Relaxed surfaces of ZnSi2PN5 (P21)

Miller indices refer to the conventional cell with roughly a = 14.8 Å, b = 4.9 Å, c = 5.3 Å, beta = 90.3°. A slab's termination, or an adsorbate's site, needn't be the most stable one. Unless it was free, the lattice is the bulk crystal's, which may come from another functional.

A (10-1) slab (60 N, 12 P, 24 Si and 12 Zn atoms), relaxed in r2SCAN:
108
Lattice="4.8556 0 0 0 15.9642 0 0 0 27.938" pbc="T T F"
N 3.23 10.606 6.686
N 3.252 2.072 7.244
Zn 4.017 8.757 7.233
N 1.101 8.665 7.34
N 0.406 0.171 7.417
Si 1.764 10.213 7.482
P 3.843 0.712 7.648
N 3.448 4.999 7.833
Zn 1.532 4.989 7.877
P 3.783 11.503 8.006
N 3.398 12.983 8.119
Si 3.847 3.346 8.19
N 0.525 11.15 8.26
N 0.689 3.367 8.413
N 2.921 15.648 8.505
N 3.198 7.694 8.812
Si 1.486 7.916 8.829
Si 1.222 15.96 8.889
Si 3.89 6.116 9.059
N 0.742 6.421 9.081
N 2.839 10.557 9.102
Si 3.684 14.213 9.176
N 0.518 14.473 9.602
P 1.373 2.711 9.744
N 3.03 3.045 9.787
Si 1.318 10.922 9.84
N 1.023 1.222 9.992
Zn 3.812 9.127 10.123
N 0.964 9.131 10.263
N 3.475 5.55 10.705
Zn 1.451 5.606 10.807
N 2.865 14.094 10.785
N 0.985 12.108 10.894
P 1.197 13.657 10.867
N 0.739 3.711 10.973
Si 3.859 3.871 11.048
Si 1.417 8.606 11.919
N 3.158 8.802 11.937
N 3.358 0.338 12.159
Zn 3.86 6.856 12.162
N 0.43 14.309 12.234
P 3.616 14.781 12.159
N 1.036 6.943 12.281
N 3.442 3.319 12.72
Zn 1.436 3.305 12.759
N 3.418 11.239 13.055
Si 3.863 1.533 13.174
N 0.583 9.396 13.209
P 3.783 9.742 13.215
N 0.669 1.702 13.449
N 2.938 13.93 13.417
Si 1.454 6.278 13.846
Si 1.244 14.218 13.842
N 3.149 5.994 13.871
Si 3.882 4.461 14.092
N 0.722 4.745 14.067
Si 3.671 12.485 14.096
N 3.097 9.037 14.489
N 0.51 12.774 14.521
P 1.355 0.997 14.723
N 3.01 1.342 14.729
Si 1.435 9.206 14.764
N 0.99 15.464 14.883
N 1.014 7.42 15.218
Zn 3.864 7.434 15.179
N 3.463 3.796 15.657
N 2.858 12.394 15.704
Zn 1.432 3.883 15.776
N 0.931 10.401 15.779
P 1.189 11.922 15.779
N 0.73 1.937 16.001
Si 3.845 2.133 16.019
Si 1.431 6.868 16.89
N 3.167 7.027 16.965
N 3.413 14.595 17.044
Zn 3.879 5.133 17.131
P 3.625 13.046 17.071
N 1.047 5.189 17.233
N 0.437 12.609 17.153
N 3.392 1.608 17.675
Zn 1.384 1.612 17.815
N 3.451 9.517 17.946
Si 3.746 15.781 18.098
N 0.603 7.694 18.151
P 3.801 8.028 18.194
N 2.946 12.23 18.336
N 0.411 0.182 18.836
Si 1.256 12.49 18.762
N 3.17 4.318 18.857
Si 1.462 4.623 18.879
Si 3.65 10.743 19.049
Si 3.914 2.823 19.109
N 0.77 3.044 19.126
N 0.493 11.056 19.433
N 3.117 7.372 19.525
Si 1.419 7.393 19.748
N 2.953 15.554 19.678
N 0.97 13.721 19.819
P 1.356 15.2 19.932
N 1.02 5.739 20.105
Zn 3.959 5.75 20.061
P 1.416 10.027 20.29
Si 4.191 0.526 20.456
N 2.834 10.567 20.521
N 3.529 2.074 20.598
Zn 1.589 1.981 20.705
N 0.824 8.666 20.694
N 0.803 0.133 21.252

A (001) slab (40 N, 8 P, 16 Si and 8 Zn atoms), relaxed in r2SCAN:
72
Lattice="4.8556 0 0 0 15.0626 0 0 0 25.1843" pbc="T T F"
N 3.19 10.082 6.6
N 3.311 12.798 7.186
Si 1.728 9.973 7.506
P 3.744 11.343 7.558
Zn 3.99 8.504 7.757
N 1.077 8.462 7.881
N 0.487 11.122 7.935
Si 3.832 14.036 8.119
N 0.513 14.569 8.144
N 2.813 10.808 8.905
N 2.866 14.726 9.354
Si 1.473 8.236 9.537
Si 1.303 11.403 9.526
N 3.459 5.134 9.562
Zn 1.548 5.163 9.593
N 3.187 8.012 9.585
P 1.177 14.315 9.56
N 3.372 2.191 9.881
N 1.062 12.861 10.179
Si 3.889 6.599 10.339
N 0.739 6.899 10.26
P 3.646 0.78 10.428
Si 3.868 3.679 10.441
Zn 3.798 9.799 10.368
N 0.957 9.839 10.482
N 0.707 3.823 10.647
N 0.447 0.33 10.655
N 2.961 0.368 11.884
N 3.028 3.927 12.043
P 1.376 3.615 12.107
N 3.474 6.604 12.079
Si 1.262 0.758 12.199
Zn 1.443 6.698 12.171
Si 1.412 9.895 12.233
N 3.155 10.092 12.191
N 3.418 12.758 12.407
N 0.99 2.27 12.778
N 0.727 4.937 12.993
Si 3.84 5.133 12.952
Zn 3.871 8.33 13.014
Si 3.689 14.27 12.985
N 1.046 8.424 13.105
N 0.6 11.102 13.141
P 3.804 11.414 13.077
N 0.533 14.661 13.301
N 3.134 11.206 14.537
N 2.875 14.699 14.529
N 3.385 5.19 14.702
Si 1.44 11.35 14.743
Zn 1.37 5.229 14.816
Si 1.461 8.43 14.845
P 1.219 14.249 14.756
N 3.167 8.13 14.924
N 3.49 2.168 15.005
N 0.944 12.838 15.303
P 3.605 0.714 15.624
Si 3.9 6.792 15.648
N 0.759 7.017 15.599
N 1.031 9.895 15.622
Zn 3.976 9.866 15.591
Si 3.731 3.626 15.658
N 0.438 0.303 15.83
N 0.385 4.22 16.279
N 2.94 0.459 17.04
Si 1.404 0.992 17.065
N 2.915 3.907 17.25
N 3.505 6.567 17.303
Zn 1.562 6.524 17.427
P 1.316 3.686 17.627
Si 4.156 5.056 17.678
N 0.883 2.231 17.998
N 0.762 4.947 18.584

A (101) slab (60 N, 12 P, 24 Si and 12 Zn atoms), relaxed in r2SCAN with the first 45 atoms held:
108
Lattice="4.8556 0 0 0 15.9429 0 0 0 28.8722" pbc="T T F"
Si 3.887 9.284 11.247
N 0.767 9.123 11.286
N 2.912 4.4 11.799
Si 1.477 12.917 11.937
Si 1.22 4.893 11.951
N 0.99 6.522 11.969
N 3.171 12.703 12.137
Zn 3.892 14.637 12.262
N 1.04 14.665 12.313
Zn 1.465 9.919 12.936
N 3.468 9.892 12.885
N 0.743 11.854 13.061
N 3.418 2.092 13.229
Si 3.647 3.721 13.247
Si 3.905 11.64 13.261
N 0.485 4.214 13.399
N 3.195 15.434 13.912
Si 1.459 15.273 13.951
P 3.81 1.032 14.285
N 3.35 7.212 14.301
Si 3.893 8.761 14.362
N 0.704 9.043 14.439
N 0.615 0.746 14.477
N 2.829 4.646 14.568
P 1.164 4.327 14.919
N 3.484 12.093 14.898
Zn 1.46 12.23 14.928
P 3.592 6.01 15.246
Zn 3.888 14.05 15.237
N 1.057 14.187 15.267
N 0.401 5.691 15.597
N 3.131 1.293 15.725
N 3.043 9.591 15.688
Si 1.465 1.576 15.802
N 0.922 3.125 15.864
P 1.382 9.305 15.88
Si 3.887 11.007 16.214
N 0.767 10.845 16.253
N 2.912 6.122 16.766
Si 1.22 6.616 16.918
N 0.99 8.244 16.935
Si 1.477 14.64 16.903
N 3.171 14.426 17.103
Zn 3.892 0.417 17.228
N 1.04 0.445 17.279
N 3.156 10.934 7.128
Zn 3.931 12.699 7.343
Si 1.558 11.231 7.371
N 0.982 12.794 7.467
Zn 1.552 8.12 7.995
N 3.452 8.139 8.015
N 0.719 9.965 8.017
N 3.37 0.386 8.223
Si 3.866 9.772 8.236
N 0.491 2.458 8.507
Si 3.83 1.888 8.695
N 3.176 13.711 8.817
Si 1.431 13.545 8.961
N 3.353 5.494 9.325
Si 3.878 7.07 9.344
P 3.786 15.218 9.26
N 0.718 7.274 9.462
N 0.59 14.969 9.478
N 2.843 2.932 9.63
P 1.146 2.602 9.946
N 3.501 10.38 9.906
Zn 1.469 10.483 10.012
P 3.616 4.322 10.291
Zn 3.883 12.314 10.267
N 1.066 12.471 10.307
N 0.409 3.976 10.657
N 3.109 15.439 10.704
N 3.054 7.856 10.766
Si 1.448 15.79 10.839
P 1.4 7.566 10.906
N 0.983 1.409 10.96
N 3.412 11.608 17.85
Zn 1.401 11.706 17.952
N 0.731 13.542 17.955
Si 3.928 13.397 18.188
Si 3.614 5.45 18.254
N 0.46 5.912 18.339
N 3.176 3.889 18.746
N 3.262 1.181 18.901
Si 1.508 0.957 18.996
N 3.508 8.938 19.076
Si 3.768 10.513 19.277
N 0.702 2.488 19.386
N 2.803 6.487 19.437
P 3.912 2.612 19.55
N 0.431 11.251 19.683
P 1.186 6.098 19.838
N 3.553 13.765 19.868
Zn 4.051 15.746 20.13
Si 1.895 3.562 20.181
P 3.572 7.798 20.158
N 1.087 15.821 20.189
N 0.398 7.445 20.51
Zn 1.645 14.083 20.458
N 2.966 11.274 20.695
Si 4.242 12.473 20.721
N 1.071 4.879 20.767
N 3.159 2.739 20.947
P 1.37 11.193 21.134
Si 1.379 8.477 21.483
N 2.924 7.992 21.583
N 0.808 12.663 21.664
N 0.895 9.953 21.965

A (20-1) slab (60 N, 12 P, 24 Si and 12 Zn atoms), relaxed in r2SCAN with the first 46 atoms held:
108
Lattice="4.8556 0 0 0 18.3876 0 0 0 27.816" pbc="T T F"
N 0.615 10.256 11.276
P 3.81 10.58 11.396
N 3.418 12.056 11.636
N 0.401 15.261 11.633
P 3.592 15.733 11.686
N 0.767 2.378 11.888
Si 3.887 2.504 11.996
N 3.484 4.207 12.105
N 3.35 17.203 12.107
Zn 1.46 4.263 12.233
N 3.131 9.565 12.451
Zn 3.892 7.834 12.622
N 1.04 7.809 12.675
Si 1.465 9.669 12.725
N 2.912 14.567 12.668
Si 3.647 12.996 12.966
Si 1.22 14.734 13.157
N 3.468 1.533 13.449
Si 3.893 18.061 13.398
Zn 1.465 1.508 13.501
N 0.485 13.163 13.455
N 0.704 18.164 13.672
Zn 3.888 5.079 13.89
N 1.057 5.135 14.018
N 0.922 10.527 14.017
Si 1.459 6.838 14.127
N 3.195 6.964 14.235
P 1.164 11.997 14.437
N 2.829 12.468 14.49
N 0.99 15.673 14.487
P 1.382 17.15 14.727
N 3.043 17.474 14.847
Si 3.905 2.252 15.085
N 0.743 2.54 15.141
N 3.171 3.787 15.288
Si 1.477 4.074 15.344
N 0.615 7.241 15.583
P 3.81 7.564 15.702
N 3.418 9.041 15.943
N 0.401 12.246 15.94
P 3.592 12.718 15.992
N 0.767 17.751 16.194
Si 3.887 17.877 16.303
N 3.484 1.192 16.411
N 3.35 14.188 16.413
Zn 1.46 1.248 16.54
N 0.493 13.234 6.889
P 3.92 13.639 7.305
N 3.362 15.071 7.398
N 0.403 18.383 7.492
N 2.965 12.453 7.696
P 3.836 0.443 7.857
N 3.258 1.868 7.852
Si 1.333 12.555 8.216
Zn 3.895 10.983 8.405
N 2.911 17.605 8.394
N 0.925 10.902 8.528
Si 3.668 16.049 8.691
Si 1.213 17.793 8.853
Si 3.859 2.831 9.109
N 3.449 4.51 9.231
N 0.495 16.203 9.17
N 0.705 2.794 9.343
Zn 1.529 4.527 9.276
N 1.013 13.566 9.565
N 1.047 8.162 9.686
Zn 3.962 8.167 9.771
Si 1.414 9.871 9.76
N 3.168 9.991 9.921
P 1.184 15.001 10.088
N 2.847 15.492 10.196
N 1.028 0.288 10.251
P 1.397 1.783 10.419
N 3.054 2.066 10.558
Si 3.896 5.254 10.714
N 0.744 5.555 10.83
N 3.175 6.808 10.974
Si 1.476 7.104 10.954
N 3.12 6.556 16.78
N 1.032 4.795 16.994
Si 1.45 6.629 17.013
N 2.923 11.577 16.994
Zn 3.892 4.838 17.054
Si 3.629 9.963 17.296
Si 1.232 11.718 17.448
Si 3.76 15.069 17.702
N 0.475 10.155 17.751
Zn 1.409 16.818 17.802
N 3.426 16.903 17.755
Si 1.719 3.733 18.199
Zn 3.9 2.137 18.267
N 0.839 7.51 18.309
P 1.407 8.949 18.302
N 1.005 2.188 18.413
N 0.437 15.223 18.498
N 3.254 3.926 18.652
N 2.82 9.408 18.685
N 0.973 12.622 18.811
N 2.972 14.436 19.178
P 1.376 14.01 19.308
Si 1.572 1.005 19.528
Si 3.931 17.701 19.467
N 0.795 17.883 19.527
N 3.208 0.813 19.555
Si 4.216 15.127 20.161
N 3.569 16.589 20.711
N 0.823 14.532 20.821
Zn 1.637 16.422 20.779
